Relaxed point defects in Cu3SbTe4 (I-42m)

Each is one defect in a periodic cell, named by the atoms that it adds and removes. Nearby atoms may have rearranged, and its site needn't be the most stable one. Unless it was free, the lattice is the bulk crystal's, which may come from another functional.

One interstitial C atom (CCu24Sb8Te32), relaxed in r2SCAN+rVV10 with the lattice free:
65
Lattice="-12.1017 0.0806 0.0182 5.9925 6.0014 11.9271 -0.1976 24.2588 23.8254" pbc="T T T"
Te -4.675 1.405 1.621
Te -10.674 1.479 1.701
Cu -6.068 3.021 3.03
Cu -0.064 3.011 2.992
Te -4.365 4.168 4.552
Cu -9.094 3.084 5.983
Sb -12.041 6.074 6.002
Te -7.701 4.571 7.523
Te -1.626 4.456 7.665
Cu -9.072 6.207 8.92
Cu -3.075 6.151 8.881
Te -7.407 7.556 10.276
Te -1.483 7.561 10.279
Cu -0.098 6.123 11.852
Cu -5.998 6.199 11.874
Sb -9.183 9.112 11.863
Sb -3.14 9.133 11.946
Cu -0.065 12.102 11.942
Te -7.51 10.722 13.472
Te -4.778 13.553 13.47
Te -1.483 10.69 13.6
Te -10.915 13.029 14.012
Cu -3.155 12.167 14.874
Cu 3.133 11.738 15.194
Te -4.471 10.464 16.245
Te -1.901 13.929 16.227
Te -7.641 13.688 16.278
Te -4.511 16.54 16.258
Sb -0.104 12.117 17.698
Cu -9.132 15.083 17.79
Sb -12.075 18.174 17.811
Cu -3.159 15.263 17.972
Te 1.481 13.745 19.409
Te -7.875 16.658 19.377
Te -1.726 16.703 19.51
Te -4.546 13.836 19.557
Te -10.763 19.861 19.676
Cu -0.099 15.218 20.79
Cu -6.247 15.277 20.8
Cu -9.169 18.271 20.89
Cu -3.167 18.282 20.898
Te 1.274 16.818 22.216
Te -4.816 16.854 22.204
Te -7.473 19.615 22.258
Te -1.622 19.7 22.282
Sb -9.298 21.258 23.72
Cu -0.214 18.207 23.758
Sb -3.379 21.435 24.083
Te -7.718 22.955 25.318
Te -1.423 22.956 25.371
C -4.518 21.106 25.908
Cu -6.415 21.139 26.538
Cu -3.148 24.285 26.716
Cu -0.158 21.21 26.755
Cu 2.854 24.214 26.848
Te -4.302 22.238 27.715
Te -1.935 25.924 28.234
Te -7.835 25.86 28.299
Sb -0.182 24.27 29.717
Cu -3.206 27.142 30.07
Te 1.419 25.884 31.418
Cu -0.164 27.318 32.814
Cu 5.716 27.318 32.818
Te -4.894 29.026 34.077
Te 1.201 29.018 34.134
